Relaxed structures: R-3m YOF(0001) on Fm-3m LiF(100)

3 cells of YOF(0001) on 5 of LiF(100), with [1-210] along [001]; the film is strained by +4.8% and +0.8% in the plane and −2.4% along its normal. The learned potential PET-MAD placed the film on the substrate, for up to three pairs of terminations. DFT then relaxed up to 6 Å on each side of the interface, with the rest of the substrate held and the rest of the film rigid, and the same atoms of each slab alone.

The interface (63 F, 45 Li, 18 O and 18 Y atoms), relaxed in r2SCAN+rVV10:
144
Lattice="2.8046 2.8046 0 -8.4139 5.6093 0 0 0 50.4" pbc="T T F"
F -1.398 1.402 7.638
F -4.202 4.207 7.638
F -1.398 4.207 7.638
F -7.007 7.011 7.638
F -4.202 7.011 7.638
Li -2.803 2.803 7.721
Li 0.001 2.803 7.721
Li -5.608 5.607 7.721
Li -2.803 5.607 7.721
Li -5.608 8.412 7.721
Li -1.398 1.404 9.654
F -2.802 2.804 9.665
F 0.003 2.804 9.665
Li -4.203 4.209 9.654
Li -1.398 4.209 9.654
F -8.411 5.609 9.665
F -5.607 5.609 9.665
F -2.802 5.609 9.665
Li -7.007 7.013 9.654
Li -4.203 7.013 9.654
Li 0 0 11.654
F -1.402 1.402 11.654
F 1.402 1.402 11.654
Li -2.805 2.805 11.654
Li 0 2.805 11.654
F -4.207 4.207 11.654
F -1.402 4.207 11.654
Li -5.609 5.609 11.654
Li -2.805 5.609 11.654
F -4.207 7.012 11.654
F 0 0 13.637
Li -1.402 1.402 13.637
Li 1.402 1.402 13.637
F -2.805 2.805 13.637
F 0 2.805 13.637
Li -4.207 4.207 13.637
Li -1.402 4.207 13.637
F -5.609 5.609 13.637
F -2.805 5.609 13.637
Li -4.207 7.012 13.637
Li 0 0 15.62
F -1.402 1.402 15.62
F 1.402 1.402 15.62
Li -2.805 2.805 15.62
Li 0 2.805 15.62
F -4.207 4.207 15.62
F -1.402 4.207 15.62
Li -5.609 5.609 15.62
Li -2.805 5.609 15.62
F -4.207 7.012 15.62
F 0 0 17.604
Li -1.402 1.402 17.604
Li 1.402 1.402 17.604
F -2.805 2.805 17.604
F 0 2.805 17.604
Li -4.207 4.207 17.604
Li -1.402 4.207 17.604
F -5.609 5.609 17.604
F -2.805 5.609 17.604
Li -4.207 7.012 17.604
Li -0.024 0.024 19.603
F -1.389 1.39 19.636
F 1.379 1.427 19.617
Li -2.779 2.778 19.628
Li -0.007 2.81 19.618
F -4.199 4.2 19.559
F -1.371 4.177 19.602
Li -5.615 5.615 19.571
Li -2.781 5.585 19.56
F -4.231 7.037 19.569
Li -4.176 4.176 21.502
F -2.778 5.584 21.456
F -5.651 5.652 21.498
Li -4.217 7.023 21.503
Li 1.382 1.422 21.569
F -2.775 2.776 21.608
F -0.03 0.032 21.735
Li -1.366 4.171 21.674
Li -1.412 1.412 21.801
F 0.031 2.775 21.793
Li -2.816 5.618 23.313
F -4.132 6.938 23.345
F -4.247 4.249 23.403
Li -5.538 5.54 23.426
F -1.482 4.288 23.649
Li -2.943 2.943 23.806
Li -5.419 8.224 23.808
Li -0.095 2.9 23.941
F -1.486 1.487 23.972
F -6.771 6.772 24.161
F -3.365 3.367 25.699
F 0.21 2.596 25.822
F -4.373 7.177 25.849
Y -6.571 6.572 26.701
Y -1.896 1.897 26.755
Y -2.827 5.631 26.807
O -0.332 0.333 27.244
O -1.288 4.094 27.323
O -4.97 4.97 27.271
O -6.582 6.582 28.938
O -1.902 1.902 28.976
O -2.861 5.665 28.996
Y -0.336 0.338 29.475
Y -1.27 4.076 29.513
Y -5.024 5.026 29.5
F 0.279 2.526 30.498
F -3.467 3.468 30.5
F -4.414 7.219 30.502
F -0.38 0.38 31.871
F -1.315 4.12 31.871
F -5.054 5.055 31.871
Y 0.244 2.561 32.874
Y -3.496 3.496 32.874
Y -4.431 7.236 32.874
O -1.928 1.928 33.396
O -2.863 5.667 33.396
O -6.603 6.602 33.396
O 0.24 2.565 35.111
O -3.5 3.5 35.111
O -4.435 7.239 35.111
Y -1.93 1.931 35.633
Y -2.865 5.671 35.633
Y -6.605 6.606 35.633
F -0.374 0.374 36.637
F -1.309 4.113 36.637
F -5.048 5.048 36.637
F -1.938 1.939 38.001
F -2.873 5.678 38.001
F -6.613 6.613 38.001
Y -0.396 0.393 39.016
Y -1.331 4.132 39.016
Y -5.071 5.067 39.016
O 0.242 2.562 39.546
O -3.497 3.497 39.546
O -4.432 7.236 39.546
O -0.409 0.41 41.225
O -1.344 4.149 41.225
O -5.084 5.084 41.225
Y 0.228 2.573 41.762
Y -3.511 3.508 41.762
Y -4.446 7.247 41.762
F -1.978 1.985 42.768
F -2.913 5.725 42.768
F -6.653 6.66 42.768

The strained slab of R-3m YOF(0001) alone (18 F, 18 O and 18 Y atoms), relaxed in r2SCAN+rVV10:
54
Lattice="2.8046 2.8046 0 -8.4139 5.6093 0 0 0 30.24" pbc="T T F"
F 0.325 2.48 6.62
F -3.414 3.415 6.62
F -4.349 7.155 6.62
Y -1.886 1.886 7.627
Y -2.821 5.625 7.627
Y -6.56 6.56 7.627
O -0.311 0.311 8.157
O -1.246 4.051 8.157
O -4.985 4.986 8.157
O -1.899 1.899 9.837
O -2.833 5.639 9.837
O -6.573 6.573 9.837
Y -0.328 0.329 10.366
Y -1.263 4.068 10.366
Y -5.002 5.003 10.366
F 0.283 2.522 11.372
F -3.456 3.457 11.372
F -4.391 7.197 11.372
F -0.369 0.369 12.745
F -1.304 4.109 12.745
F -5.043 5.044 12.745
Y 0.255 2.55 13.748
Y -3.485 3.485 13.748
Y -4.42 7.225 13.748
O -1.917 1.917 14.27
O -2.852 5.656 14.27
O -6.592 6.591 14.27
O 0.251 2.554 15.986
O -3.489 3.489 15.986
O -4.424 7.228 15.986
Y -1.919 1.92 16.507
Y -2.854 5.66 16.507
Y -6.594 6.595 16.507
F -0.363 0.363 17.511
F -1.298 4.102 17.511
F -5.037 5.037 17.511
F -1.927 1.928 18.875
F -2.862 5.667 18.875
F -6.602 6.602 18.875
Y -0.385 0.382 19.89
Y -1.32 4.121 19.89
Y -5.059 5.056 19.89
O 0.253 2.551 20.42
O -3.486 3.486 20.42
O -4.421 7.225 20.42
O -0.398 0.399 22.099
O -1.333 4.138 22.099
O -5.073 5.073 22.099
Y 0.24 2.562 22.636
Y -3.5 3.497 22.636
Y -4.435 7.236 22.636
F -1.967 1.974 23.642
F -2.902 5.714 23.642
F -6.642 6.649 23.642
